Relaxed crystal structures

EuSe (Pm-3m), relaxed in r2SCAN+rVV10:
{"group": "Pm-3m", "cell": {"a": 3.706}, "sites": [["Eu", "1a", 0, 0, 0], ["Se", "1b", 0.5, 0.5, 0.5]]}

EuH2 (Pnma), relaxed in r2SCAN+rVV10:
{"group": "Pnma", "cell": {"a": 6.055, "b": 3.688, "c": 7.038}, "sites": [["Eu", "4c", 0.2425, 0.25, 0.1152], ["H", "4c", 0.3561, 0.25, 0.4312], ["H", "4c", 0.9681, 0.25, 0.6817]]}

Eu2SiO4 (C2/m), relaxed in r2SCAN+rVV10:
{"group": "C2/m", "cell": {"a": 11.413, "b": 5.445, "c": 6.867, "beta": 116.4}, "sites": [["Eu", "4i", 0.5254, 0, 0.2494], ["Eu", "4i", 0.8394, 0, 0.2415], ["Si", "4i", 0.1766, 0, 0.2221], ["O", "4i", 0.3375, 0, 0.3597], ["O", "4i", 0.0932, 0, 0.3638], ["O", "8j", 0.1399, 0.2459, 0.0696]]}

Eu2SiO4 (C2221), relaxed in r2SCAN+rVV10:
{"group": "C222_1", "cell": {"a": 5.725, "b": 9.406, "c": 7.382}, "sites": [["Eu", "4a", 0.0314, 0, 0], ["Eu", "4b", 0, 0.6847, 0.25], ["Si", "4b", 0, 0.3495, 0.25], ["O", "8c", 0.0667, 0.2507, 0.4235], ["O", "8c", 0.2251, 0.4559, 0.2212]]}

Eu2PO3N (C2/m), relaxed in r2SCAN+rVV10:
{"group": "C2/m", "cell": {"a": 11.289, "b": 5.342, "c": 6.586, "beta": 111.01}, "sites": [["Eu", "4i", 0.5123, 0, 0.2516], ["Eu", "4i", 0.8275, 0, 0.2706], ["P", "4i", 0.1707, 0, 0.2215], ["N", "4i", 0.3142, 0, 0.3822], ["O", "4i", 0.0663, 0, 0.3307], ["O", "8j", 0.1381, 0.2363, 0.0683]]}

Eu2H(BO3) (C2/m), relaxed in r2SCAN+rVV10:
{"group": "C2/m", "cell": {"a": 12.366, "b": 5.235, "c": 6.418, "beta": 117.7}, "sites": [["Eu", "4i", 0.5351, 0, 0.2583], ["Eu", "4i", 0.8157, 0, 0.2821], ["B", "4i", 0.1722, 0, 0.1599], ["O", "4i", 0.2611, 0, 0.3927], ["O", "8j", 0.1327, 0.2286, 0.0385], ["H", "4h", 0, 0.2306, 0.5]]}

Eu2PO3N (C2/m), relaxed in r2SCAN+rVV10:
{"group": "C2/m", "cell": {"a": 11.327, "b": 5.342, "c": 7.12, "beta": 120.47}, "sites": [["Eu", "4i", 0.5561, 0, 0.2758], ["Eu", "4i", 0.8545, 0, 0.246], ["P", "4i", 0.1852, 0, 0.2231], ["O", "4i", 0.348, 0, 0.3288], ["N", "4i", 0.1296, 0, 0.3861], ["O", "8j", 0.142, 0.2364, 0.0691]]}

Eu2PO3N (P-1), relaxed in r2SCAN+rVV10:
{"group": "P-1", "cell": {"a": 6.364, "b": 5.457, "c": 6.882, "alpha": 92.29, "beta": 114.93, "gamma": 64.32}, "sites": [["Eu", "2i", 0.0507, 0.4863, 0.2458], ["Eu", "2i", 0.6768, 0.1589, 0.2371], ["P", "2i", 0.355, 0.8321, 0.2178], ["O", "2i", 0.6633, 0.6648, 0.36], ["O", "2i", 0.2145, 0.8732, 0.3667], ["N", "2i", 0.2782, 0.107, 0.0808], ["O", "2i", 0.2921, 0.6176, 0.0732]]}

Eu2PO3N (P21/m), relaxed in r2SCAN+rVV10:
{"group": "P2_1/m", "cell": {"a": 5.326, "b": 5.446, "c": 7.117, "beta": 111.12}, "sites": [["Eu", "2e", 0.1933, 0.25, 0.0173], ["Eu", "2e", 0.343, 0.25, 0.5932], ["P", "2e", 0.7883, 0.25, 0.2096], ["O", "2e", 0.5891, 0.25, 0.3313], ["N", "2e", 0.6564, 0.25, 0.9715], ["O", "4f", 0.0213, 0.5223, 0.7101]]}
